Relaxed structures from a DFT study of these cases:
- Sn on Ga's site with added H near the interface of amorphous SiO2 on amorphous InGaZnO4
- Sn on Ga's site near the interface of amorphous SiO2 on amorphous InGaZnO4

They can include metastable forms and reference structures, such as a clean host or a free molecule. Learned potentials proposed many of the starting structures, and made any amorphous part.

A periodic cell (Ga19HIn20O150Si35SnZn20, charge +2), relaxed in r2SCAN:
246
Lattice="11 0 0 0 11 0 0 0 26.3236" pbc="T T T"
Si 9.345 10.093 0.089
O 7.654 9.902 0.26
O 4.712 10.212 0.255
O 6.727 1.834 0.395
Zn 0.564 5.709 0.439
O 9.759 0.554 0.485
O 1.621 7.431 0.541
Zn 8.832 2.149 0.591
O 4.668 3.705 0.568
O 2.15 2.489 0.704
Ga 6.303 0.115 0.783
O 2.046 10.386 0.838
In 5.446 5.701 0.902
O 9.659 5.943 0.863
O 10.13 9.056 1.101
O 6.727 7.353 1.338
In 8.907 7.522 1.797
Ga 0.974 8.79 1.833
Zn 2.975 3.861 1.961
O 8.99 3.295 2.123
In 1.856 1.041 2.201
O 1.059 4.732 2.154
Zn 4.465 9.452 2.527
O 6.062 10.739 2.544
O 4.279 5.414 2.663
Ga 10.635 3.652 2.799
O 2.648 8.487 2.828
O 5.927 2.768 3.131
O 10.891 7.495 3.073
O 0.684 10.257 3.176
O 0.38 2.053 3.284
O 3.469 10.966 3.328
Zn 7.809 2.522 3.393
O 3.085 2.555 3.449
Zn 6.548 7.362 3.497
O 8.184 8.483 3.539
Zn 3.552 6.994 3.727
Ga 5.452 4.411 3.769
O 6.969 5.512 3.788
Zn 0.795 5.914 3.79
Zn 7.497 10.273 3.832
O 8.527 0.888 4.147
In 5.075 1.117 4.06
O 5.03 8.277 4.15
Ga 2.215 9.886 4.177
O 10.279 4.612 4.427
In 10.602 0.626 4.606
In 9.902 8.21 4.774
O 2.331 6.136 4.948
Ga 2.564 2.161 5.18
In 8.289 4.944 5.341
O 6.306 10.832 5.319
O 1.689 0.528 5.414
O 4.733 4.563 5.446
O 7.24 3.155 5.509
O 2.517 8.989 5.702
O 9.998 9.96 5.745
O 4.254 1.801 5.909
O 8.496 6.972 6.007
Zn 5.261 9.215 5.964
Zn 10.872 3.651 6.148
O 10.078 1.882 6.245
O 0.094 7.111 6.159
In 7.922 1.237 6.298
O 1.849 3.522 6.259
Ga 3.126 4.949 6.293
H 7.594 7.352 6.342
Ga 1.866 7.5 6.527
Ga 5.627 3.514 6.749
O 6.43 7.965 7.095
O 9.464 4.708 7.165
In 2.116 10.448 7.297
O 2.958 6.353 7.447
O 4.322 10.074 7.489
O 6.188 1.868 7.569
O 6.647 4.926 7.623
Ga 4.62 0.887 7.701
Sn 9.937 6.595 7.716
Zn 9.955 10.005 7.679
O 4.022 3.905 7.888
O 8.007 10.756 7.875
O 1.557 8.577 8.213
Ga 7.451 9.027 8.177
O 2.854 1.222 8.261
Zn 10.449 1.708 8.253
O 0.38 0.022 8.371
O 8.591 2.264 8.444
O 9.202 8.295 8.41
Ga 2.467 2.998 8.48
Zn 5.748 6.59 8.454
Ga 7.934 3.99 8.632
O 0.638 3.199 8.81
O 0.424 6.029 8.895
Ga 7.043 1.309 9.316
In 2.352 6.955 9.439
O 4.401 7.622 9.487
O 5.205 0.621 9.618
O 8.977 5.105 9.749
Ga 10.795 4.5 9.817
O 6.693 3.22 9.9
Zn 4.918 4.04 9.919
O 6.877 9.024 9.896
In 4.808 9.578 9.919
Zn 0.957 9.634 9.984
O 3.209 3.031 10.267
O 6.281 6.038 10.443
O 3.506 5.546 10.603
O 2.869 10.126 10.748
O 10.371 10.408 10.773
O 7.806 0.694 10.896
In 3.123 1.127 10.976
O 1.423 8.008 11.102
In 8.473 9.63 11.109
Ga 7.953 5.873 11.223
O 9.8 2.681 11.323
O 0.568 4.971 11.406
Ga 4.795 6.695 11.378
Zn 2.407 4.247 11.57
Ga 10.568 0.999 11.739
O 8.976 7.329 11.688
In 7.736 2.63 11.807
O 1.271 1.679 11.929
O 4.776 8.495 12.054
O 5.699 2.53 12.33
In 0.195 6.924 12.39
O 7.664 4.632 12.549
Zn 10.55 3.891 12.699
In 2.707 8.949 12.786
O 3.594 1.121 13.038
O 7.635 9.478 13.003
O 4.595 5.702 13.096
O 9.917 0.116 13.302
O 2.222 6.872 13.408
Si 5.101 1.542 13.515
O 2.467 4.169 13.492
O 5.917 0.134 13.609
Zn 8.553 7.86 13.643
O 10.444 8.464 13.642
Ga 5.772 9.187 13.574
O 10.22 5.569 13.676
O 1.379 10.264 13.721
Zn 7.892 0.23 13.862
In 6.005 4.201 13.913
Si 3.139 5.617 13.926
In 1.885 2.009 13.992
O 8.208 2.135 14.011
Si 10.834 9.976 14.078
O 10.84 2.69 14.154
O 6.586 7.676 14.377
O 4.075 9.214 14.523
O 5.12 2.518 14.774
Si 9.448 2.584 14.995
Si 9.754 5.496 15.226
O 8.644 6.696 15.431
O 9.078 4.068 15.535
O 3.447 5.657 15.507
O 6.406 5.25 15.564
Si 6.973 6.715 15.637
O 10.346 10.113 15.632
O 2.111 2.031 15.963
Si 4.04 9.685 16.101
O 9.684 1.594 16.239
O 0.04 5.712 16.151
O 5.388 10.561 16.28
O 7.889 10.775 16.442
O 2.732 10.528 16.495
Si 9.494 0.039 16.644
Si 3.591 5.099 17.031
O 6.611 7.409 17.041
Si 2.464 1.015 17.136
O 4.402 3.727 17.057
O 4.18 8.449 17.116
Si 6.507 0.167 17.257
O 6.311 1.764 17.401
O 2.088 4.922 17.629
Si 0.583 5.508 17.65
Si 4.964 2.517 17.94
Si 5.228 7.491 17.891
O 3.786 1.409 18.006
O 4.441 6.093 17.993
O 1.252 0.961 18.203
O 9.928 10.766 18.163
O 0.582 6.991 18.299
O 10.582 4.545 18.49
O 6.478 10.508 18.739
Si 10.914 0.72 19.043
O 10.054 2.07 19.3
O 5.717 8.058 19.335
O 5.358 3.09 19.412
O 2.611 8.081 19.634
Si 1.154 7.378 19.744
Si 10.336 3.581 19.764
Si 5.859 9.582 19.91
O 4.336 9.959 20.336
O 3.128 4.045 20.419
O 0.288 0.04 20.451
O 0.163 8.409 20.498
O 1.314 6.034 20.617
O 0.659 3.512 20.681
Si 4.706 3.857 20.655
O 9.113 4.14 20.706
O 5.293 5.359 20.876
Si 3.336 8.819 20.887
Si 1.775 4.573 21.095
Si 0.615 9.734 21.324
O 6.695 9.698 21.285
O 2.18 9.577 21.728
O 4.068 7.66 21.783
O 4.941 3.004 22.013
Si 5.027 6.395 22.085
Si 8.82 3.935 22.279
O 7.523 3.021 22.529
O 6.489 6.94 22.484
O 1.94 4.681 22.7
O 10.821 9.827 22.71
O 6.048 0.801 22.825
Si 6.73 10.335 22.791
O 8.912 8.009 22.884
Si 6.088 2.397 22.962
O 10.157 3.346 22.97
O 8.549 5.364 23.112
O 8.314 10.59 23.078
O 4.398 5.532 23.342
Si 7.864 6.86 23.27
Si 9.428 9.476 23.388
Si 2.96 4.991 23.891
O 6.093 9.395 23.934
O 5.76 2.813 24.503
Si 10.616 3.328 24.523
O 0.783 2.235 24.765
O 3.01 3.615 24.768
O 2.43 6.248 24.8
O 7.599 6.907 24.895
O 9.682 9.451 24.979
O 10.98 4.815 25.102
O 2.884 9.025 25.118
O 3.044 0.851 25.185
O 9.183 3.077 25.291
Si 2.275 2.304 25.41
In 8.747 5.162 25.544
Si 2.823 7.509 25.736
In 6.245 8.4 25.693
Si 3.149 10.41 25.951
Si 5.955 3.147 26.061
O 4.395 7.25 26.225
O 6.91 4.476 26.266

A periodic cell (Ga19HIn20O150Si35SnZn20, charge +2), relaxed in r2SCAN:
246
Lattice="11 0 0 0 11 0 0 0 26.3236" pbc="T T T"
Si 9.333 10.055 0.129
O 4.738 10.246 0.121
O 7.639 9.924 0.189
O 6.735 1.854 0.396
O 9.775 0.515 0.528
O 1.562 7.441 0.499
Zn 8.852 2.119 0.552
O 4.659 3.706 0.566
Zn 0.442 5.766 0.568
Ga 6.299 0.119 0.727
O 2.166 2.47 0.723
O 2.076 10.373 0.809
In 5.398 5.765 0.87
O 9.528 5.994 0.984
O 6.575 7.481 1.169
O 10.001 8.996 1.201
In 8.571 7.553 1.828
Zn 3.045 3.824 1.941
Ga 0.966 8.7 1.854
In 1.913 0.972 2.182
O 9.075 3.182 2.162
O 1.089 4.681 2.17
O 6.106 10.753 2.505
Zn 4.655 9.34 2.622
O 4.346 5.371 2.66
Ga 10.721 3.558 2.825
O 2.783 8.424 2.803
O 0.078 7.418 3.059
O 0.769 10.19 3.148
O 6.051 2.798 3.155
O 3.546 10.908 3.293
O 0.49 1.981 3.364
Zn 7.893 2.344 3.381
O 3.179 2.511 3.445
Zn 3.74 6.963 3.711
O 8.186 8.436 3.705
Ga 5.573 4.46 3.762
Zn 0.92 5.84 3.829
Zn 7.423 10.198 3.872
In 5.07 1.165 3.997
O 7.025 5.609 3.955
Ga 2.313 9.797 4.121
O 8.588 0.738 4.223
O 5.183 8.214 4.255
O 10.39 4.469 4.479
In 10.672 0.511 4.623
In 10.033 8.102 4.694
O 2.498 6.104 4.932
Zn 6.836 7.366 4.893
Ga 2.588 2.149 5.161
In 8.408 4.814 5.288
O 6.21 10.853 5.304
O 1.776 0.499 5.405
O 4.79 4.515 5.428
O 7.282 3.062 5.587
O 2.77 8.988 5.683
O 10.62 9.723 5.745
O 4.288 1.832 5.919
O 8.701 6.876 5.934
O 0.309 6.932 6.034
Zn 5.021 9.298 5.955
Zn 10.897 3.452 6.186
In 7.904 1.161 6.346
O 10.111 1.692 6.337
O 1.88 3.499 6.281
Ga 3.2 4.915 6.287
Ga 2.034 7.476 6.447
Ga 5.654 3.442 6.713
O 6.251 7.9 6.958
O 9.457 4.528 7.185
In 2.05 10.418 7.258
O 3.126 6.348 7.446
O 8.239 10.366 7.406
Sn 10.037 6.432 7.463
O 6.149 1.771 7.647
O 6.6 4.87 7.628
Zn 10.084 9.913 7.562
O 4.292 10.108 7.616
Ga 4.506 0.938 7.682
O 4.016 3.848 7.883
Ga 7.372 8.895 7.982
O 1.529 8.511 8.06
O 2.745 1.224 8.207
Zn 5.568 6.548 8.318
Zn 10.36 1.607 8.383
Ga 2.389 2.997 8.439
O 8.481 2.152 8.49
O 9.129 7.968 8.526
O 0.371 10.93 8.485
Ga 7.921 3.953 8.601
O 0.553 3.149 8.81
O 0.405 5.982 8.827
In 2.296 6.991 9.384
Ga 6.768 1.498 9.473
O 4.348 7.672 9.485
H 9.183 7.761 9.491
O 5.001 0.732 9.744
O 6.862 9.222 9.697
Zn 4.819 4.124 9.831
Ga 10.752 4.492 9.797
O 8.937 5.017 9.777
O 6.615 3.332 9.942
In 4.736 9.637 9.852
Zn 0.9 9.752 10.083
O 3.117 3.07 10.233
O 6.247 6.127 10.379
O 3.464 5.592 10.565
O 2.799 10.165 10.784
O 10.262 10.513 10.826
O 7.626 0.808 10.94
In 3.119 1.178 11.004
O 1.332 8.047 11.02
In 8.322 9.833 11.08
Ga 7.894 5.875 11.163
Ga 4.764 6.761 11.316
O 9.763 2.696 11.382
O 0.528 5.012 11.374
Zn 2.368 4.297 11.539
O 8.945 7.371 11.505
Ga 10.552 1.051 11.855
In 7.721 2.714 11.897
O 1.258 1.716 11.978
O 4.76 8.56 12.019
In 0.148 6.968 12.345
O 5.67 2.585 12.365
O 7.597 4.726 12.566
Zn 10.552 3.946 12.703
In 2.691 8.998 12.76
O 7.584 9.533 12.97
O 3.572 1.151 13.069
O 4.545 5.774 13.057
O 9.864 0.148 13.381
O 2.175 6.934 13.366
Si 5.076 1.588 13.545
O 2.426 4.237 13.466
Zn 8.485 7.874 13.526
O 5.901 0.186 13.649
O 10.355 8.477 13.604
Ga 5.737 9.23 13.553
O 10.18 5.624 13.655
O 1.318 10.235 13.699
In 5.916 4.276 13.911
Si 3.099 5.688 13.895
Zn 7.853 0.252 13.992
In 1.895 2.109 14.021
O 8.188 2.18 14.044
O 10.826 2.736 14.149
Si 10.783 9.966 14.091
O 6.573 7.693 14.306
O 4.055 9.241 14.508
O 5.054 2.581 14.791
Si 9.444 2.63 15.009
Si 9.733 5.556 15.218
O 8.616 6.743 15.412
O 9.086 4.116 15.547
O 3.425 5.704 15.474
O 6.377 5.303 15.558
Si 6.953 6.767 15.602
O 10.33 10.088 15.657
O 2.053 2.11 15.997
O 0.02 5.788 16.139
Si 4.015 9.737 16.082
O 9.705 1.611 16.227
O 5.374 10.595 16.257
O 2.716 10.607 16.438
O 7.873 10.839 16.377
Si 9.489 0.06 16.636
Si 3.574 5.155 17.009
O 6.566 7.506 16.974
Si 2.437 1.065 17.138
O 4.382 3.782 17.054
O 4.132 8.518 17.118
Si 6.491 0.215 17.226
O 6.288 1.81 17.362
O 2.071 4.979 17.6
Si 0.564 5.559 17.64
Si 4.949 2.565 17.927
Si 5.205 7.56 17.864
O 3.767 1.457 17.995
O 4.43 6.156 17.955
O 1.235 0.944 18.209
O 9.883 10.789 18.162
O 0.571 7.031 18.312
O 10.569 4.576 18.464
O 6.484 10.553 18.702
Si 10.886 0.731 19.045
O 10.042 2.095 19.27
O 5.726 8.11 19.302
O 5.371 3.121 19.394
O 2.615 8.126 19.631
Si 10.329 3.605 19.739
Si 1.17 7.399 19.754
Si 5.879 9.63 19.89
O 4.358 9.998 20.332
O 3.129 4.006 20.395
O 0.237 0.044 20.453
O 0.178 8.408 20.534
O 0.657 3.522 20.643
Si 4.711 3.874 20.647
O 1.363 6.036 20.591
O 9.121 4.159 20.696
O 5.246 5.395 20.851
Si 3.343 8.867 20.883
Si 1.786 4.563 21.07
O 6.749 9.771 21.239
Si 0.608 9.754 21.339
O 2.186 9.639 21.71
O 4.069 7.705 21.775
O 4.976 3.036 22.006
Si 5.013 6.425 22.075
Si 8.837 3.971 22.276
O 6.489 6.952 22.442
O 7.555 3.037 22.526
O 1.941 4.647 22.673
O 10.828 9.846 22.732
O 6.076 0.834 22.826
Si 6.749 10.364 22.768
O 8.913 8.035 22.886
Si 6.117 2.43 22.966
O 10.179 3.416 22.988
O 8.553 5.398 23.075
O 8.321 10.594 23.137
Si 7.86 6.88 23.246
O 4.375 5.563 23.328
Si 9.445 9.481 23.431
O 6.051 9.388 23.834
Si 2.931 5.021 23.874
O 5.785 2.86 24.504
Si 10.587 3.4 24.557
O 2.34 6.303 24.697
O 0.752 2.31 24.813
O 2.985 3.667 24.791
O 7.57 6.918 24.86
O 9.735 9.433 25.017
O 3.006 0.88 25.148
O 2.839 9.049 25.066
O 10.91 4.885 25.18
O 9.143 3.122 25.295
Si 2.261 2.335 25.42
In 8.715 5.226 25.593
In 6.16 8.435 25.606
Si 2.749 7.528 25.669
Si 3.147 10.427 25.901
Si 5.962 3.172 26.073
O 4.305 7.232 26.141
O 6.893 4.512 26.314

A periodic cell (Ga19HIn20O150Si35SnZn20, charge +2), relaxed in r2SCAN:
246
Lattice="11 0 0 0 11 0 0 0 26.3236" pbc="T T T"
O 6.895 4.51 0.01
Si 9.325 10.077 0.137
O 4.724 10.241 0.131
O 7.633 9.926 0.186
O 6.734 1.855 0.405
Zn 0.438 5.752 0.495
O 1.553 7.429 0.514
O 9.752 0.531 0.568
Zn 8.867 2.16 0.644
O 4.659 3.712 0.568
Ga 6.295 0.12 0.73
O 2.168 2.426 0.72
O 2.053 10.345 0.807
In 5.407 5.77 0.89
O 9.54 6.008 0.964
O 6.577 7.488 1.176
O 10.001 9.005 1.197
In 8.574 7.555 1.824
Ga 0.955 8.746 1.824
Zn 3.101 3.765 1.91
O 1.115 4.649 2.107
In 1.898 0.96 2.198
O 9.114 3.204 2.268
O 6.108 10.737 2.502
Zn 4.66 9.325 2.623
O 4.355 5.365 2.678
O 2.777 8.383 2.817
Ga 10.763 3.587 2.94
O 6.063 2.776 3.142
O 0.088 7.457 3.082
O 0.781 10.211 3.134
O 3.542 10.882 3.277
O 3.195 2.488 3.436
O 0.529 1.997 3.451
Zn 7.905 2.332 3.454
Zn 1.188 5.966 3.507
O 8.188 8.408 3.711
Ga 5.597 4.435 3.759
Zn 3.814 6.967 3.755
Zn 7.421 10.173 3.872
In 5.063 1.149 3.989
O 7.038 5.588 3.966
Ga 2.311 9.777 4.123
O 8.613 0.689 4.221
O 5.222 8.214 4.256
O 10.469 4.535 4.573
In 10.682 0.462 4.66
In 9.994 8.039 4.735
O 2.482 6.106 4.938
Zn 6.851 7.332 4.944
Ga 2.57 2.125 5.148
In 8.435 4.796 5.3
O 6.204 10.848 5.287
O 1.795 0.457 5.404
O 4.791 4.483 5.413
O 7.308 3.028 5.56
H 0.256 5.893 5.661
O 2.796 8.946 5.665
O 10.727 9.62 5.74
O 4.278 1.816 5.911
O 8.717 6.825 5.96
Zn 5.057 9.303 5.971
O 0.289 6.733 6.174
In 7.907 1.127 6.348
O 10.116 1.66 6.341
Zn 10.893 3.415 6.299
O 1.88 3.48 6.279
Ga 3.223 4.859 6.305
Ga 2.1 7.429 6.445
Ga 5.66 3.409 6.702
O 6.262 7.896 6.948
O 9.423 4.497 7.207
In 2.06 10.364 7.254
O 8.279 10.361 7.341
O 3.227 6.32 7.429
O 6.153 1.753 7.642
O 6.588 4.846 7.601
Zn 10.112 9.694 7.582
O 4.276 10.098 7.613
Ga 4.502 0.93 7.686
Sn 9.855 6.401 7.757
O 4.009 3.801 7.876
O 1.511 8.408 7.98
Ga 7.467 8.85 7.958
O 2.738 1.19 8.212
Zn 5.492 6.574 8.278
Zn 10.339 1.475 8.377
Ga 2.369 2.958 8.443
O 9.179 8.111 8.443
O 0.38 10.832 8.449
O 8.488 2.123 8.509
Ga 7.913 3.928 8.573
O 0.522 3.063 8.788
O 0.436 5.84 8.833
In 2.248 6.948 9.385
Ga 6.795 1.46 9.485
O 4.288 7.685 9.491
O 6.848 9.262 9.634
O 5.013 0.733 9.746
O 8.938 5.119 9.677
Zn 4.818 4.117 9.814
O 6.624 3.323 9.918
Ga 10.727 4.354 9.871
In 4.744 9.635 9.851
Zn 0.891 9.774 10.11
O 3.105 3.069 10.224
O 6.229 6.158 10.337
O 3.467 5.577 10.549
O 2.794 10.172 10.792
O 10.257 10.579 10.777
O 7.683 0.804 10.968
In 3.123 1.181 11
O 1.308 8.056 10.995
In 8.374 9.722 10.984
Ga 7.885 5.954 11.115
O 9.799 2.82 11.289
Ga 4.745 6.776 11.294
O 0.526 5.028 11.387
Zn 2.369 4.301 11.54
O 8.918 7.399 11.605
Ga 10.537 1.116 11.789
In 7.724 2.773 11.837
O 1.249 1.754 11.955
O 4.757 8.573 12.013
O 5.674 2.615 12.337
In 0.109 7.002 12.326
O 7.595 4.771 12.502
Zn 10.584 3.998 12.747
In 2.687 9.014 12.767
O 7.569 9.55 12.881
O 4.533 5.801 13.046
O 3.574 1.195 13.061
O 9.883 0.212 13.327
O 2.163 6.957 13.352
Si 5.083 1.629 13.528
O 2.415 4.256 13.464
Ga 5.737 9.272 13.537
O 5.898 0.22 13.629
Zn 8.481 7.933 13.559
O 10.361 8.54 13.583
Zn 7.867 0.31 13.735
O 10.183 5.668 13.675
O 1.326 10.294 13.687
In 5.93 4.317 13.878
Si 3.087 5.71 13.888
In 1.879 2.105 14.008
O 8.188 2.225 13.97
O 10.811 2.75 14.148
Si 10.784 10.03 14.064
O 6.583 7.785 14.353
O 4.048 9.281 14.498
O 5.079 2.626 14.77
Si 9.412 2.652 14.986
Si 9.715 5.583 15.228
O 8.611 6.779 15.432
O 9.051 4.14 15.518
O 6.362 5.356 15.524
O 3.406 5.726 15.47
Si 6.946 6.815 15.618
O 10.308 10.15 15.619
O 2.062 2.132 15.979
Si 4.007 9.766 16.077
O 9.635 1.64 16.212
O 10.998 5.783 16.16
O 5.355 10.634 16.26
O 2.702 10.626 16.444
O 7.856 10.814 16.456
Si 9.457 0.083 16.629
O 4.392 3.808 17.049
Si 3.562 5.17 17.001
O 6.56 7.509 17.013
Si 2.437 1.094 17.13
O 4.126 8.539 17.105
Si 6.474 0.23 17.245
O 6.289 1.832 17.37
O 2.062 4.972 17.596
Si 0.556 5.553 17.652
Si 4.95 2.588 17.923
Si 5.181 7.578 17.872
O 3.767 1.484 17.986
O 4.398 6.178 17.957
O 9.918 10.804 18.138
O 1.239 1.008 18.206
O 0.567 7.024 18.326
O 10.566 4.571 18.483
O 6.414 10.585 18.731
Si 10.896 0.746 19.035
O 10.029 2.093 19.289
O 5.679 8.13 19.319
O 5.357 3.138 19.4
O 2.597 8.123 19.66
Si 10.316 3.602 19.756
Si 1.15 7.397 19.771
Si 5.834 9.647 19.911
O 0.264 0.044 20.432
O 3.107 4.017 20.397
O 4.32 10.005 20.384
O 0.151 8.409 20.54
O 1.334 6.039 20.619
O 0.636 3.521 20.672
Si 4.687 3.879 20.651
O 9.104 4.16 20.708
O 5.227 5.397 20.87
Si 3.317 8.859 20.919
Si 1.767 4.565 21.085
Si 0.587 9.758 21.338
O 6.72 9.776 21.254
O 4.045 7.696 21.809
O 2.152 9.616 21.75
O 4.94 3.037 22.014
Si 4.998 6.421 22.096
Si 8.81 3.965 22.283
O 7.517 3.045 22.525
O 6.477 6.95 22.455
O 1.935 4.642 22.688
O 10.782 9.881 22.713
O 6.039 0.838 22.843
Si 6.712 10.367 22.781
O 8.899 8.042 22.91
Si 6.084 2.434 22.971
O 10.132 3.376 23.004
O 8.542 5.396 23.09
O 8.279 10.598 23.163
Si 7.848 6.881 23.256
O 4.369 5.554 23.353
Si 9.42 9.5 23.439
O 6.01 9.388 23.846
Si 2.929 4.995 23.89
O 5.772 2.869 24.513
Si 10.561 3.372 24.566
O 2.337 6.26 24.743
O 0.731 2.289 24.821
O 2.976 3.629 24.792
O 7.555 6.918 24.87
O 9.742 9.473 25.021
O 2.98 0.844 25.136
O 10.893 4.873 25.143
O 2.833 9.02 25.072
O 9.137 3.112 25.346
Si 2.244 2.3 25.415
In 8.705 5.224 25.585
In 6.149 8.437 25.614
Si 2.748 7.505 25.689
Si 3.134 10.401 25.902
Si 5.965 3.17 26.081
O 4.303 7.224 26.162

A periodic cell (Ga19HIn20O150Si35SnZn20, charge +2), relaxed in r2SCAN:
246
Lattice="11 0 0 0 11 0 0 0 26.3236" pbc="T T T"
Si 9.319 10.082 0.116
O 4.718 10.269 0.119
O 7.624 9.953 0.181
O 6.713 1.881 0.395
O 9.761 0.542 0.511
Zn 8.829 2.138 0.544
Zn 0.439 5.795 0.54
O 1.552 7.466 0.501
O 4.642 3.739 0.578
Ga 6.277 0.142 0.72
O 2.159 2.479 0.729
O 2.058 10.386 0.812
In 5.391 5.792 0.9
O 9.53 6.022 0.981
O 6.579 7.5 1.168
O 9.996 9.026 1.185
In 8.578 7.578 1.831
Ga 0.947 8.739 1.843
Zn 3.03 3.849 1.943
O 9.061 3.232 2.134
O 1.087 4.716 2.143
In 1.901 0.991 2.189
O 6.077 10.783 2.497
Zn 4.638 9.367 2.636
O 4.318 5.399 2.678
Ga 10.713 3.596 2.79
O 2.765 8.448 2.807
O 0.053 7.469 3.061
O 6.023 2.826 3.163
O 0.752 10.223 3.151
O 0.467 2.017 3.331
Zn 7.87 2.398 3.343
O 3.523 10.933 3.309
O 3.161 2.548 3.463
Zn 3.711 6.99 3.733
O 8.171 8.488 3.678
Ga 5.554 4.489 3.773
Zn 0.91 5.89 3.786
Zn 7.422 10.247 3.843
O 7.007 5.633 3.908
In 5.049 1.192 4.007
Ga 2.288 9.811 4.121
O 8.567 0.802 4.19
O 5.155 8.243 4.267
O 10.393 4.535 4.434
In 10.652 0.565 4.609
In 10.01 8.155 4.703
O 2.452 6.128 4.939
Zn 6.832 7.394 4.865
Ga 2.575 2.183 5.179
In 8.417 4.863 5.251
O 6.215 10.89 5.289
O 1.745 0.547 5.411
O 4.795 4.565 5.455
O 7.278 3.136 5.589
O 2.679 9.011 5.699
O 10.482 9.816 5.746
O 4.268 1.854 5.931
O 8.653 6.89 5.856
Zn 5.059 9.325 5.963
Zn 10.9 3.578 6.134
O 0.24 7.013 6.094
In 7.899 1.214 6.303
O 10.106 1.828 6.259
O 1.876 3.531 6.322
Ga 3.19 4.951 6.286
Ga 1.964 7.506 6.476
Ga 5.679 3.508 6.742
O 6.284 7.948 6.933
O 9.457 4.63 7.197
In 2.05 10.474 7.251
O 3.037 6.361 7.447
Sn 9.922 6.561 7.519
O 8.168 10.558 7.542
O 6.169 1.832 7.633
Zn 10.031 9.899 7.619
O 4.277 10.143 7.579
Ga 4.54 0.968 7.68
O 6.634 4.912 7.685
O 4.032 3.889 7.904
Ga 7.479 8.912 7.926
Zn 10.409 1.673 8.239
O 1.569 8.582 8.156
O 2.779 1.251 8.27
O 0.36 0.006 8.429
Zn 5.728 6.606 8.364
O 9.203 8.181 8.372
O 8.543 2.203 8.463
Ga 2.422 3.029 8.479
Ga 7.988 3.986 8.604
H 0.601 5.071 8.58
O 0.463 6.02 8.779
O 0.576 3.286 8.862
Ga 6.892 1.446 9.421
In 2.392 7 9.396
O 4.423 7.651 9.459
O 6.851 9.106 9.643
O 5.08 0.71 9.701
Zn 4.906 4.106 9.821
In 4.785 9.624 9.786
O 6.683 3.287 9.938
O 9.016 4.925 9.886
Zn 0.938 9.65 9.94
O 3.175 3.063 10.265
Ga 10.562 3.915 10.336
O 6.316 6.104 10.4
O 3.56 5.593 10.556
O 2.842 10.105 10.738
O 10.299 10.292 10.78
O 7.712 0.708 10.909
In 3.177 1.13 10.918
O 1.377 7.991 11.02
In 8.357 9.618 10.959
O 9.776 2.517 11.229
Ga 7.942 5.813 11.207
Ga 4.843 6.761 11.321
Zn 2.507 4.33 11.542
O 0.593 4.92 11.458
Ga 10.542 0.885 11.698
O 8.943 7.295 11.651
O 1.262 1.485 11.885
In 7.736 2.672 11.859
O 4.791 8.538 12.014
In 0.073 6.949 12.235
O 5.669 2.515 12.322
O 7.585 4.654 12.585
In 2.711 8.975 12.7
O 7.588 9.465 12.881
O 3.603 1.033 13.007
O 4.592 5.798 13.079
O 9.903 0.092 13.31
Zn 0.488 4.182 13.361
O 2.202 7.005 13.385
Si 5.082 1.535 13.513
O 2.436 4.361 13.482
Ga 5.742 9.216 13.547
O 5.924 0.141 13.641
Zn 8.484 7.863 13.577
O 10.394 8.43 13.607
O 10.292 5.643 13.71
Zn 7.881 0.213 13.753
O 1.319 10.227 13.784
O 8.215 2.116 13.946
In 5.922 4.224 13.908
Si 3.15 5.792 13.918
In 1.746 1.38 13.986
O 10.878 2.576 14.083
Si 10.746 9.914 14.095
O 6.572 7.743 14.395
O 4.036 9.248 14.493
O 5.083 2.524 14.76
Si 9.465 2.566 14.906
Si 9.73 5.533 15.225
O 9.121 4.056 15.443
O 8.605 6.704 15.402
O 6.365 5.285 15.543
O 3.441 5.781 15.504
Si 6.941 6.745 15.634
O 10.258 10.057 15.636
O 2.094 1.97 15.855
Si 4.014 9.696 16.082
O 9.671 1.573 16.159
O 10.993 5.738 16.18
O 5.333 10.606 16.266
O 7.835 10.8 16.448
O 2.693 10.522 16.49
Si 9.437 0.043 16.631
O 4.364 3.78 17.007
Si 3.572 5.166 17.015
Si 2.433 1.028 17.106
O 6.604 7.421 17.05
O 4.177 8.46 17.089
Si 6.453 0.214 17.242
O 6.267 1.815 17.363
O 2.068 4.965 17.598
Si 0.559 5.535 17.672
Si 4.925 2.574 17.903
Si 5.22 7.523 17.899
O 3.742 1.466 17.963
O 4.427 6.127 18.004
O 9.898 10.785 18.14
O 1.21 1.004 18.154
O 0.556 7.015 18.323
O 10.572 4.552 18.496
O 6.41 10.57 18.725
Si 10.889 0.735 19.02
O 10.025 2.079 19.283
O 5.703 8.112 19.332
O 5.323 3.141 19.373
O 2.584 8.107 19.652
Si 10.316 3.583 19.767
Si 1.134 7.39 19.772
Si 5.832 9.638 19.912
O 0.287 0.039 20.409
O 3.103 4.035 20.406
O 4.309 9.989 20.357
O 0.14 8.409 20.536
Si 4.685 3.884 20.642
O 1.302 6.027 20.613
O 0.641 3.499 20.675
O 9.098 4.145 20.703
O 5.242 5.396 20.86
Si 3.309 8.847 20.907
Si 1.756 4.562 21.094
Si 0.586 9.756 21.331
O 6.707 9.791 21.256
O 2.15 9.605 21.742
O 4.042 7.688 21.793
O 4.952 3.035 21.994
Si 5.002 6.42 22.086
Si 8.811 3.977 22.285
O 6.472 6.964 22.45
O 7.525 3.049 22.54
O 1.922 4.656 22.694
O 10.776 9.897 22.7
Si 6.707 10.379 22.785
O 6.035 0.849 22.854
O 8.892 8.056 22.876
Si 6.084 2.446 22.975
O 10.155 3.42 22.991
O 8.538 5.414 23.066
Si 7.848 6.894 23.244
O 8.277 10.612 23.152
O 4.367 5.555 23.337
Si 9.412 9.506 23.422
O 6.011 9.395 23.844
Si 2.921 5.027 23.888
O 5.75 2.89 24.508
Si 10.567 3.419 24.558
O 2.337 6.312 24.711
O 0.73 2.329 24.824
O 2.97 3.673 24.802
O 7.568 6.938 24.858
O 9.721 9.456 25.004
O 2.978 0.89 25.146
O 2.826 9.062 25.066
O 10.893 4.907 25.168
O 9.122 3.15 25.295
Si 2.24 2.345 25.427
In 8.698 5.248 25.603
In 6.151 8.448 25.614
Si 2.743 7.544 25.678
Si 3.129 10.44 25.902
Si 5.938 3.202 26.077
O 4.297 7.252 26.155
O 6.873 4.539 26.315
